Relaxed structures from a DFT study of interstitial C at the perfect 60° dislocation in Si (Fd-3m)

They can include metastable forms and reference structures, such as a clean host or a free molecule. Learned potentials proposed many of the starting structures, and made any amorphous part.

The defect in the dipole's cell (CSi576), relaxed in r2SCAN:
577
Lattice="18.2425 -18.9558 -1.0481 21.6862 18.9558 0.6063 0 0 15.3992" pbc="T T T"
Si 23.862 -0.357 -0.218
Si 25.944 0.642 -0.223
Si 17.632 -2.761 -0.063
Si 19.82 -16.197 0.009
Si 22.106 -15.399 0.022
Si 20.067 -6.708 0.047
Si 22.281 -5.901 0.045
Si 15.483 -3.6 0.006
Si 22.138 -3.53 -0.04
Si 24.353 -2.696 -0.027
Si 15.47 -15.431 0.062
Si 15.632 -13.08 0.131
Si 22.274 -13.029 0.07
Si 24.548 -12.266 0.111
Si 17.841 -12.246 0.086
Si 17.895 -9.885 0.104
Si 24.599 -9.869 0.108
Si 20.109 -9.074 0.08
Si 13.502 -6.84 0.144
Si 26.86 -6.641 0.124
Si 15.644 -5.954 0.086
Si 11.303 -3.188 0.141
Si 13.538 -9.158 0.174
Si 26.854 -9.07 0.167
Si 29.133 -5.818 0.223
Si 29.166 -3.403 0.196
Si 11.337 -9.893 0.34
Si 10.895 -0.94 0.33
Si 31.573 -2.661 0.379
Si 9.132 -6.153 0.478
Si 38.8 -0.421 0.513
Si 32.276 -0.342 0.507
Si 34.539 0.39 0.539
Si 6.917 -6.796 0.598
Si 9.148 -3.866 0.585
Si 34.932 2.733 0.724
Si 4.996 -2.748 0.755
Si 30.78 3.825 0.92
Si 33.018 6.755 0.881
Si 5.438 -0.412 0.969
Si 7.713 0.307 1.038
Si 1.15 0.415 0.973
Si 30.801 6.113 1.003
Si 8.398 2.618 1.134
Si 28.599 9.852 1.132
Si 28.648 3.061 1.291
Si 10.838 3.286 1.341
Si 10.838 5.74 1.297
Si 26.444 6.782 1.305
Si 13.09 9.049 1.32
Si 26.405 9.109 1.289
Si 24.306 13.068 1.347
Si 29.102 0.795 1.36
Si 17.669 5.912 1.431
Si 24.266 5.998 1.41
Si 13.092 6.627 1.36
Si 19.878 6.717 1.429
Si 19.832 9.079 1.4
Si 15.344 9.856 1.376
Si 22.041 9.891 1.375
Si 22.096 12.248 1.395
Si 15.397 12.25 1.377
Si 17.669 13.02 1.415
Si 24.463 15.42 1.418
Si 15.616 2.721 1.493
Si 22.277 2.76 1.544
Si 17.821 3.547 1.511
Si 24.389 3.669 1.526
Si 17.841 15.388 1.467
Si 20.124 16.193 1.476
Si 13.975 -0.462 1.673
Si 20.549 -0.405 1.713
Si 27.137 -0.303 1.731
Si 16.112 0.385 1.66
Si 22.727 0.42 1.707
Si 18.753 -15.396 1.945
Si 18.769 -3.563 1.876
Si 25.546 -3.498 1.939
Si 14.38 -2.812 1.926
Si 20.954 -2.752 1.863
Si 16.514 -16.233 1.968
Si 18.927 -13.036 2.001
Si 21.167 -12.235 1.996
Si 21.222 -9.867 2.005
Si 16.799 -9.096 2.035
Si 23.459 -9.076 2.022
Si 16.747 -6.742 2.01
Si 23.426 -6.696 1.984
Si 18.932 -5.924 1.964
Si 25.659 -5.882 2.021
Si 12.369 -3.913 2.046
Si 27.785 -2.623 1.987
Si 14.577 -12.262 2.068
Si 14.615 -9.926 2.095
Si 27.975 -9.922 2.113
Si 12.438 -6.196 2.122
Si 30.251 -6.657 2.163
Si 10.236 -9.171 2.304
Si 32.533 -5.893 2.257
Si 32.671 -3.505 2.306
Si 10.233 -6.87 2.365
Si 35.009 -2.765 2.361
Si 31.241 0.688 2.361
Si 5.871 -5.97 2.547
Si 8.131 -2.958 2.545
Si 35.53 -0.435 2.458
Si 37.789 0.383 2.464
Si 5.945 -3.643 2.646
Si 33.961 3.614 2.679
Si 10.848 -0.906 2.775
Si 31.759 2.938 2.784
Si 34.058 5.943 2.778
Si 2.193 -0.395 2.899
Si 4.481 0.405 2.937
Si 8.571 -0.675 2.958
Si 4.95 2.744 2.995
Si 29.711 6.821 2.974
Si 29.696 9.124 3.034
Si 7.296 3.465 3.06
Si 7.417 5.857 3.093
Si 27.551 6.017 3.215
Si 9.706 6.598 3.198
Si 11.972 9.878 3.236
Si 25.314 9.923 3.21
Si 12.144 2.62 3.321
Si 27.648 3.684 3.321
Si 14.281 5.871 3.306
Si 16.513 6.69 3.342
Si 23.168 6.768 3.329
Si 16.481 9.069 3.31
Si 23.127 9.112 3.299
Si 18.717 9.864 3.324
Si 18.776 12.231 3.337
Si 25.352 12.252 3.251
Si 21.013 13.041 3.329
Si 25.542 2.803 3.402
Si 14.389 3.489 3.381
Si 21.15 3.566 3.447
Si 20.996 5.926 3.359
Si 21.194 15.399 3.39
Si 23.439 16.223 3.371
Si 12.688 0.301 3.501
Si 18.975 2.749 3.46
Si 17.226 -0.426 3.623
Si 19.388 0.404 3.612
Si 23.9 -0.392 3.673
Si 26.057 0.481 3.662
Si 22.113 -3.553 3.814
Si 17.642 -2.768 3.792
Si 24.327 -2.738 3.835
Si 19.817 -16.194 3.861
Si 15.468 -15.431 3.907
Si 22.101 -15.393 3.872
Si 22.269 -13.027 3.921
Si 17.84 -12.251 3.937
Si 20.103 -9.083 3.93
Si 20.055 -6.718 3.896
Si 15.647 -5.958 3.941
Si 22.268 -5.92 3.897
Si 15.495 -3.604 3.85
Si 11.226 -3.005 3.856
Si 15.63 -13.077 3.974
Si 24.543 -12.264 3.959
Si 17.891 -9.89 3.955
Si 24.593 -9.87 3.957
Si 26.85 -9.073 4.017
Si 13.518 -6.876 4.048
Si 26.843 -6.647 3.972
Si 29.097 -5.763 4.035
Si 29.081 -3.305 3.985
Si 13.546 -9.186 4.053
Si 11.339 -9.908 4.196
Si 31.52 -2.654 4.205
Si 9.141 -6.103 4.318
Si 32.12 -0.331 4.27
Si 6.926 -6.761 4.443
Si 9.141 -3.804 4.411
Si 38.818 -0.427 4.376
Si 34.441 0.402 4.352
Si 5.023 -2.751 4.62
Si 34.929 2.733 4.57
Si 33.014 6.739 4.738
Si 1.142 0.419 4.822
Si 30.796 3.785 4.781
Si 5.54 -0.425 4.858
Si 30.799 6.082 4.862
Si 7.883 0.285 4.975
Si 8.43 2.624 4.994
Si 28.6 9.886 4.981
Si 26.425 6.844 5.105
Si 26.396 9.157 5.113
Si 10.852 3.294 5.2
Si 10.844 5.745 5.152
Si 24.286 5.954 5.227
Si 13.097 6.625 5.216
Si 13.093 9.046 5.177
Si 19.832 9.079 5.249
Si 15.347 9.853 5.23
Si 22.036 9.908 5.222
Si 15.403 12.244 5.234
Si 22.096 12.26 5.245
Si 24.315 13.063 5.201
Si 15.6 2.718 5.339
Si 28.707 2.973 5.295
Si 24.436 3.596 5.312
Si 17.663 5.908 5.28
Si 19.872 6.714 5.276
Si 17.673 13.014 5.269
Si 17.85 15.379 5.324
Si 24.481 15.418 5.278
Si 20.128 16.189 5.329
Si 22.29 2.758 5.373
Si 17.808 3.541 5.36
Si 13.842 -0.508 5.495
Si 16.008 0.372 5.49
Si 22.699 0.414 5.54
Si 20.54 -0.414 5.552
Si 18.765 -3.572 5.733
Si 20.947 -2.76 5.718
Si 27.24 -0.318 5.655
Si 16.503 -16.231 5.82
Si 18.747 -15.401 5.8
Si 21.163 -12.239 5.85
Si 23.42 -6.702 5.838
Si 18.934 -5.931 5.819
Si 12.298 -3.744 5.81
Si 25.543 -3.504 5.798
Si 14.384 -2.816 5.764
Si 18.922 -13.041 5.855
Si 14.591 -12.278 5.925
Si 21.217 -9.87 5.858
Si 16.802 -9.097 5.888
Si 23.456 -9.082 5.875
Si 16.75 -6.743 5.863
Si 12.392 -6.069 5.939
Si 25.655 -5.887 5.878
Si 27.79 -2.637 5.866
Si 14.63 -9.953 5.956
Si 27.975 -9.916 5.963
Si 30.231 -6.612 5.992
Si 10.241 -9.15 6.144
Si 32.524 -5.881 6.097
Si 32.647 -3.493 6.138
Si 10.226 -6.848 6.205
Si 34.994 -2.761 6.198
Si 31.373 0.648 6.248
Si 35.484 -0.426 6.271
Si 37.764 0.385 6.298
Si 5.887 -5.963 6.406
Si 8.192 -2.956 6.421
Si 29.089 0.88 6.387
Si 5.988 -3.632 6.512
Si 33.994 3.62 6.539
Si 31.807 2.933 6.644
Si 34.07 5.946 6.633
Si 2.178 -0.395 6.732
Si 4.445 0.416 6.748
Si 4.95 2.748 6.837
Si 29.703 6.846 6.812
Si 8.773 -0.731 6.916
Si 7.297 3.48 6.901
Si 7.416 5.867 6.939
Si 29.701 9.145 6.874
Si 27.496 6.174 7.038
Si 9.706 6.605 7.047
Si 27.562 3.892 7.1
Si 23.173 6.768 7.136
Si 23.131 9.113 7.129
Si 11.964 9.904 7.074
Si 25.325 9.912 7.07
Si 25.366 12.248 7.107
Si 12.146 2.587 7.181
Si 25.544 2.805 7.235
Si 14.386 3.474 7.236
Si 14.281 5.856 7.158
Si 21 5.924 7.201
Si 16.511 6.683 7.194
Si 16.481 9.062 7.161
Si 18.717 9.859 7.175
Si 18.777 12.226 7.189
Si 21.012 13.037 7.183
Si 21.192 15.394 7.242
Si 23.43 16.223 7.214
Si 18.978 2.749 7.3
Si 21.157 3.563 7.28
Si 17.21 -0.424 7.44
Si 12.753 0.274 7.425
Si 19.38 0.401 7.441
Si 23.814 -0.399 7.503
Si 25.952 0.448 7.481
Si 17.633 -2.764 7.64
Si 19.823 -16.2 7.712
Si 22.108 -15.401 7.724
Si 15.483 -3.601 7.709
Si 22.111 -3.556 7.667
Si 24.319 -2.734 7.688
Si 15.468 -15.435 7.773
Si 15.629 -13.085 7.838
Si 22.273 -13.031 7.772
Si 17.837 -12.251 7.791
Si 24.547 -12.268 7.813
Si 17.889 -9.892 7.808
Si 24.596 -9.872 7.81
Si 20.101 -9.085 7.783
Si 13.503 -6.838 7.845
Si 20.053 -6.721 7.752
Si 26.847 -6.644 7.826
Si 15.645 -5.954 7.788
Si 22.265 -5.922 7.751
Si 11.304 -3.186 7.842
Si 13.539 -9.157 7.875
Si 26.852 -9.071 7.87
Si 29.101 -5.757 7.896
Si 29.093 -3.296 7.86
Si 11.34 -9.888 8.041
Si 10.895 -0.939 8.031
Si 31.543 -2.647 8.062
Si 9.132 -6.149 8.181
Si 38.806 -0.423 8.22
Si 32.229 -0.342 8.161
Si 34.502 0.391 8.227
Si 6.917 -6.79 8.303
Si 9.149 -3.863 8.287
Si 34.932 2.726 8.437
Si 4.997 -2.749 8.456
Si 30.782 3.835 8.6
Si 33.017 6.762 8.58
Si 5.44 -0.413 8.67
Si 7.714 0.307 8.739
Si 1.155 0.412 8.677
Si 30.802 6.121 8.699
Si 29.035 0.922 8.836
Si 8.398 2.618 8.834
Si 28.598 9.859 8.839
Si 28.618 3.169 9.011
Si 10.838 3.286 9.041
Si 10.838 5.741 8.996
Si 26.419 6.829 9.006
Si 13.092 9.045 9.01
Si 26.393 9.144 8.994
Si 24.309 13.063 9.046
Si 24.393 3.667 9.094
Si 17.67 5.911 9.129
Si 24.259 5.999 9.057
Si 13.093 6.623 9.056
Si 19.879 6.715 9.123
Si 19.835 9.077 9.098
Si 15.345 9.855 9.075
Si 22.043 9.891 9.069
Si 15.399 12.249 9.076
Si 22.098 12.246 9.093
Si 17.671 13.018 9.114
Si 24.466 15.416 9.118
Si 15.615 2.719 9.192
Si 22.277 2.761 9.218
Si 17.82 3.546 9.207
Si 17.843 15.386 9.166
Si 20.126 16.192 9.177
Si 13.974 -0.463 9.374
Si 20.518 -0.409 9.411
Si 27.177 -0.286 9.43
Si 16.111 0.383 9.36
Si 22.685 0.418 9.403
Si 18.755 -15.397 9.647
Si 18.768 -3.567 9.583
Si 25.555 -3.485 9.65
Si 14.379 -2.814 9.627
Si 20.954 -2.752 9.574
Si 16.517 -16.236 9.672
Si 18.929 -13.037 9.703
Si 21.168 -12.234 9.698
Si 21.224 -9.865 9.707
Si 16.793 -9.101 9.739
Si 23.461 -9.073 9.725
Si 16.743 -6.748 9.714
Si 23.429 -6.691 9.689
Si 18.929 -5.927 9.671
Si 25.664 -5.873 9.729
Si 12.368 -3.915 9.747
Si 27.794 -2.601 9.737
Si 14.563 -12.27 9.771
Si 14.607 -9.934 9.798
Si 27.976 -9.92 9.813
Si 30.248 -6.652 9.825
Si 12.438 -6.197 9.823
Si 32.529 -5.888 9.947
Si 10.235 -9.171 10.004
Si 32.656 -3.499 9.992
Si 34.998 -2.766 10.05
Si 31.151 0.686 9.969
Si 10.233 -6.87 10.068
Si 35.506 -0.434 10.145
Si 8.13 -2.957 10.247
Si 37.774 0.383 10.16
Si 5.869 -5.968 10.251
Si 5.944 -3.641 10.348
Si 33.927 3.601 10.38
Si 10.849 -0.905 10.476
Si 31.719 2.903 10.467
Si 34.04 5.928 10.477
Si 2.197 -0.399 10.601
Si 4.484 0.405 10.638
Si 8.572 -0.674 10.659
Si 4.952 2.744 10.696
Si 29.707 6.818 10.674
Si 29.699 9.122 10.738
Si 7.298 3.465 10.761
Si 7.418 5.858 10.795
Si 27.529 6.08 10.918
Si 9.707 6.599 10.898
Si 11.973 9.882 10.913
Si 25.31 9.929 10.924
Si 12.145 2.62 11.021
Si 25.469 2.942 11.022
Si 27.604 3.764 11.023
Si 14.283 5.87 11.003
Si 16.516 6.689 11.042
Si 23.171 6.754 11.005
Si 16.482 9.068 11.009
Si 23.128 9.102 10.989
Si 18.72 9.861 11.023
Si 18.778 12.228 11.036
Si 25.349 12.256 10.959
Si 21.016 13.035 11.03
Si 14.391 3.488 11.081
Si 21.154 3.569 11.131
Si 20.994 5.927 11.054
Si 21.196 15.393 11.091
Si 23.441 16.219 11.071
Si 12.689 0.301 11.202
Si 25.947 0.669 11.189
Si 18.978 2.748 11.153
Si 17.218 -0.43 11.328
Si 19.378 0.402 11.316
Si 23.874 -0.361 11.355
Si 22.146 -3.526 11.524
Si 17.636 -2.773 11.496
Si 19.82 -16.195 11.561
Si 15.459 -15.432 11.603
Si 22.103 -15.392 11.572
Si 22.272 -13.025 11.621
Si 17.841 -12.248 11.636
Si 20.11 -9.074 11.631
Si 20.068 -6.706 11.6
Si 15.633 -5.974 11.643
Si 22.285 -5.898 11.602
Si 15.488 -3.614 11.552
Si 11.225 -3.006 11.556
Si 24.37 -2.695 11.554
Si 15.629 -13.077 11.672
Si 24.544 -12.262 11.66
Si 17.895 -9.886 11.655
Si 24.597 -9.868 11.659
Si 26.851 -9.071 11.72
Si 13.502 -6.901 11.749
Si 26.855 -6.646 11.673
Si 29.117 -5.815 11.715
Si 29.129 -3.389 11.685
Si 13.515 -9.219 11.754
Si 11.302 -9.965 11.893
Si 31.515 -2.661 11.899
Si 32.05 -0.319 11.917
Si 9.14 -6.103 12.019
Si 34.398 0.4 12.03
Si 6.926 -6.763 12.145
Si 9.14 -3.804 12.112
Si 38.81 -0.429 12.07
Si 5.021 -2.75 12.321
Si 34.915 2.728 12.262
Si 32.948 6.665 12.434
Si 1.138 0.419 12.519
Si 30.63 3.601 12.47
Si 5.541 -0.425 12.559
Si 30.72 5.949 12.553
Si 7.884 0.286 12.676
Si 8.432 2.623 12.694
Si 28.6 9.884 12.683
Si 26.423 6.846 12.833
Si 26.396 9.159 12.829
Si 10.854 3.295 12.9
Si 10.845 5.745 12.85
Si 24.272 5.982 12.929
Si 13.097 6.629 12.909
Si 13.093 9.051 12.865
Si 15.346 9.855 12.926
Si 22.042 9.891 12.924
Si 15.399 12.247 12.927
Si 22.098 12.248 12.946
Si 24.313 13.062 12.908
Si 15.605 2.72 13.039
Si 28.487 2.695 12.957
Si 24.407 3.641 13.008
Si 17.666 5.908 12.981
Si 19.877 6.712 12.979
Si 19.833 9.076 12.95
Si 17.671 13.014 12.964
Si 17.843 15.38 13.016
Si 24.479 15.417 12.981
Si 20.123 16.187 13.025
Si 22.276 2.776 13.071
Si 17.817 3.541 13.06
Si 13.842 -0.509 13.196
Si 16.007 0.372 13.195
Si 22.701 0.439 13.239
Si 27.199 0.477 13.175
Si 20.546 -0.404 13.253
Si 18.772 -3.566 13.432
Si 20.955 -2.748 13.418
Si 16.503 -16.229 13.512
Si 18.749 -15.395 13.495
Si 21.172 -12.225 13.548
Si 23.466 -6.654 13.538
Si 18.937 -5.924 13.518
Si 12.295 -3.75 13.509
Si 25.669 -3.381 13.511
Si 14.38 -2.818 13.463
C 28.377 -0.855 13.487
Si 18.929 -13.033 13.552
Si 14.59 -12.272 13.619
Si 21.235 -9.851 13.557
Si 16.802 -9.093 13.585
Si 23.478 -9.05 13.574
Si 16.753 -6.74 13.562
Si 12.387 -6.077 13.637
Si 25.71 -5.806 13.574
Si 28.038 -2.623 13.619
Si 14.629 -9.95 13.653
Si 27.978 -9.918 13.662
Si 30.243 -6.637 13.689
Si 10.234 -9.166 13.841
Si 32.527 -5.881 13.795
Si 32.655 -3.489 13.832
Si 10.222 -6.86 13.902
Si 34.997 -2.76 13.894
Si 35.467 -0.422 13.952
Si 37.754 0.387 13.988
Si 31.524 0.707 13.961
Si 5.886 -5.962 14.106
Si 8.191 -2.956 14.12
Si 5.987 -3.631 14.212
Si 33.987 3.635 14.223
Si 31.789 2.98 14.347
Si 34.069 5.953 14.327
Si 2.174 -0.393 14.429
Si 4.443 0.416 14.447
Si 29.369 0.251 14.462
Si 4.951 2.748 14.536
Si 29.703 6.815 14.504
Si 8.772 -0.731 14.616
Si 7.298 3.479 14.601
Si 7.418 5.867 14.638
Si 29.699 9.121 14.568
Si 27.52 6.093 14.732
Si 9.707 6.604 14.746
Si 27.554 3.792 14.798
Si 23.134 9.104 14.842
Si 11.971 9.892 14.773
Si 25.326 9.909 14.783
Si 25.366 12.246 14.814
Si 12.148 2.588 14.88
Si 14.388 3.478 14.935
Si 14.279 5.863 14.857
Si 21.001 5.926 14.91
Si 16.512 6.685 14.894
Si 23.18 6.756 14.866
Si 16.479 9.064 14.859
Si 18.715 9.859 14.875
Si 18.773 12.226 14.887
Si 21.011 13.033 14.88
Si 21.187 15.391 14.939
Si 23.425 16.225 14.914
Si 18.985 2.751 15.006
Si 25.446 2.929 15.006
Si 21.164 3.568 14.995
Si 17.218 -0.42 15.143
Si 12.752 0.274 15.125
Si 19.391 0.404 15.148
